Relaxed surfaces of NiBi3 (Pnma)

Miller indices refer to the conventional cell with roughly a = 9.0 Å, b = 4.1 Å, c = 11.8 Å. A slab's termination, or an adsorbate's site, needn't be the most stable one. Unless it was free, the lattice is the bulk crystal's, which may come from another functional.

A (001) slab (12 Bi and 4 Ni atoms), relaxed in r2SCAN+rVV10:
16
Lattice="4.1387 0 0 0 8.8399 0 0 0 24.1346" pbc="T T F"
Bi 3.104 5.282 7.195
Bi 1.035 2.718 7.868
Bi 1.035 7.737 8.312
Ni 1.035 5.169 8.994
Ni 3.104 3.647 9.39
Bi 3.104 1.071 10.051
Bi 3.104 6.169 10.44
Bi 1.035 3.565 11.168
Bi 1.035 7.985 12.966
Bi 3.104 1.749 13.694
Bi 3.104 5.491 14.084
Ni 3.104 8.067 14.745
Ni 1.035 0.749 15.14
Bi 1.035 3.317 15.822
Bi 1.035 7.138 16.266
Bi 3.104 0.862 16.94

A (101) slab (24 Bi and 8 Ni atoms), relaxed in r2SCAN+rVV10:
32
Lattice="4.1387 0 0 0 14.4417 0 0 0 27.9632" pbc="T T F"
Bi 3.104 13.466 7.181
Bi 1.035 1.215 8.448
Bi 1.035 7.253 8.44
Bi 3.104 4.558 8.56
Bi 1.035 12.473 9.49
Ni 3.104 14.277 9.649
Bi 3.104 9.343 10.026
Ni 3.104 6.625 10.126
Ni 1.035 0.343 11.076
Bi 3.104 2.123 11.073
Bi 1.035 5.158 11.108
Ni 1.035 7.887 11.098
Bi 3.104 13.33 12.164
Bi 3.104 7.269 12.75
Bi 1.035 10.068 12.71
Bi 1.035 1.186 13.598
Bi 3.104 4.225 14.365
Bi 1.035 12.584 15.214
Bi 3.104 9.784 15.253
Bi 1.035 6.522 15.799
Bi 3.104 0.253 16.856
Bi 1.035 3.288 16.89
Ni 3.104 5.068 16.887
Ni 3.104 11.965 16.865
Ni 1.035 13.227 17.837
Bi 1.035 10.51 17.937
Ni 1.035 5.575 18.314
Bi 3.104 7.38 18.474
Bi 1.035 0.853 19.404
Bi 3.104 4.196 19.515
Bi 3.104 12.6 19.523
Bi 1.035 6.387 20.783

A (100) slab (24 Bi and 8 Ni atoms), relaxed in r2SCAN+rVV10:
32
Lattice="4.1387 0 0 0 11.4201 0 0 0 34.488" pbc="T T F"
Bi 3.104 1.107 7.406
Bi 1.035 10.368 8.637
Bi 1.035 2.107 9.763
Ni 3.104 0.29 9.853
Bi 3.104 9.408 11.281
Ni 1.035 11.246 11.267
Bi 3.104 4.46 11.792
Bi 3.104 1.219 12.4
Bi 1.035 6.841 13.125
Bi 1.035 10.146 13.69
Bi 1.035 3.645 14.281
Ni 3.104 5.442 14.257
Ni 1.035 5.925 15.741
Bi 3.104 7.725 15.729
Bi 3.104 1.206 16.272
Bi 3.104 4.507 16.856
Bi 1.035 10.217 17.632
Bi 1.035 6.917 18.216
Ni 3.104 0.215 18.747
Bi 1.035 2.014 18.759
Bi 3.104 9.355 20.207
Ni 1.035 11.152 20.231
Bi 3.104 4.436 20.798
Bi 3.104 1.131 21.363
Bi 1.035 6.929 22.088
Bi 1.035 10.17 22.696
Bi 1.035 3.698 23.207
Ni 3.104 5.535 23.221
Ni 1.035 6 24.635
Bi 3.104 7.817 24.725
Bi 3.104 4.657 25.851
Bi 1.035 6.817 27.082

A (102) slab (36 Bi and 12 Ni atoms), relaxed in r2SCAN+rVV10 with the first 28 atoms held:
48
Lattice="4.1387 0 0 0 21.0473 0 0 0 31.0947" pbc="T T F"
Bi 3.104 5.097 12.026
Ni 3.104 13.458 11.997
Bi 3.104 20.682 11.986
Bi 1.035 2.328 12.495
Bi 1.035 7.791 12.536
Ni 1.035 15.014 12.524
Bi 1.035 17.594 13.301
Bi 1.035 12.451 13.468
Ni 3.104 6.865 14.058
Bi 3.104 14.978 14.272
Bi 3.104 9.564 14.508
Bi 1.035 5.287 14.81
Bi 1.035 20.92 15.046
Ni 1.035 7.986 15.26
Bi 3.104 2.4 15.851
Bi 3.104 18.305 16.018
Bi 3.104 7.06 16.783
Bi 3.104 12.523 16.823
Ni 3.104 20.884 16.794
Ni 1.035 1.392 17.321
Bi 1.035 9.754 17.292
Bi 1.035 15.217 17.332
Bi 1.035 3.972 18.097
Bi 1.035 19.876 18.264
Ni 3.104 14.291 18.855
Bi 3.104 1.356 19.068
Bi 3.104 16.989 19.305
Bi 1.035 12.713 19.606
Bi 3.104 19.034 7.288
Bi 1.035 0.507 7.714
Ni 3.104 20.654 9.313
Bi 3.104 2.238 9.725
Bi 1.035 18.928 9.801
Bi 1.035 13.437 10.236
Ni 1.035 0.607 10.478
Bi 3.104 16.005 11.046
Bi 3.104 10.975 11.28
Bi 1.035 7.192 19.818
Ni 1.035 15.332 20.001
Bi 3.104 9.814 20.595
Bi 3.104 4.732 20.759
Ni 3.104 7.282 21.577
Bi 3.104 14.587 21.672
Bi 1.035 17.049 21.937
Ni 1.035 8.745 22.038
Bi 1.035 11.235 22.774
Bi 1.035 6.204 23.018
Bi 3.104 8.787 23.826

A (103) slab (36 Bi and 12 Ni atoms), relaxed in r2SCAN+rVV10 with the first 27 atoms held:
48
Lattice="4.1387 0 0 0 28.874 0 0 0 29.018" pbc="T T F"
Bi 3.104 24.116 11.449
Bi 1.035 2.733 11.649
Bi 3.104 28.866 11.594
Ni 3.104 7.467 12.436
Bi 3.104 10.202 12.432
Bi 3.104 19.073 12.468
Ni 3.104 21.745 12.805
Ni 1.035 23.367 13.066
Bi 1.035 6.036 13.439
Ni 1.035 8.771 13.435
Bi 1.035 26.039 13.403
Bi 3.104 13.505 14.223
Bi 1.035 16.246 14.277
Bi 1.035 20.996 14.422
Bi 1.035 0.736 14.572
Bi 3.104 23.622 14.795
Bi 3.104 3.361 14.945
Bi 3.104 8.111 15.09
Bi 1.035 10.852 15.145
Ni 3.104 15.586 15.933
Bi 3.104 18.321 15.928
Bi 3.104 27.192 15.964
Ni 3.104 0.99 16.301
Ni 1.035 2.612 16.563
Bi 1.035 5.284 16.9
Bi 1.035 14.155 16.936
Ni 1.035 16.89 16.931
Bi 1.035 0.148 7.236
Bi 3.104 26.464 7.232
Bi 3.104 2.191 8.963
Ni 3.104 28.4 8.953
Bi 1.035 26.779 9.728
Ni 1.035 0.692 9.945
Bi 3.104 5.395 10.823
Bi 1.035 8.107 10.768
Bi 1.035 21.373 11.092
Bi 1.035 0.202 17.91
Bi 1.035 8.753 18.066
Bi 3.104 2.797 18.309
Bi 3.104 11.474 18.441
Bi 1.035 18.832 18.588
Bi 3.104 16.36 18.682
Bi 3.104 6.443 19.334
Ni 3.104 9.102 19.787
Ni 1.035 10.618 20.025
Bi 1.035 13.186 20.373
Bi 1.035 8.258 21.373
Bi 3.104 10.931 21.786
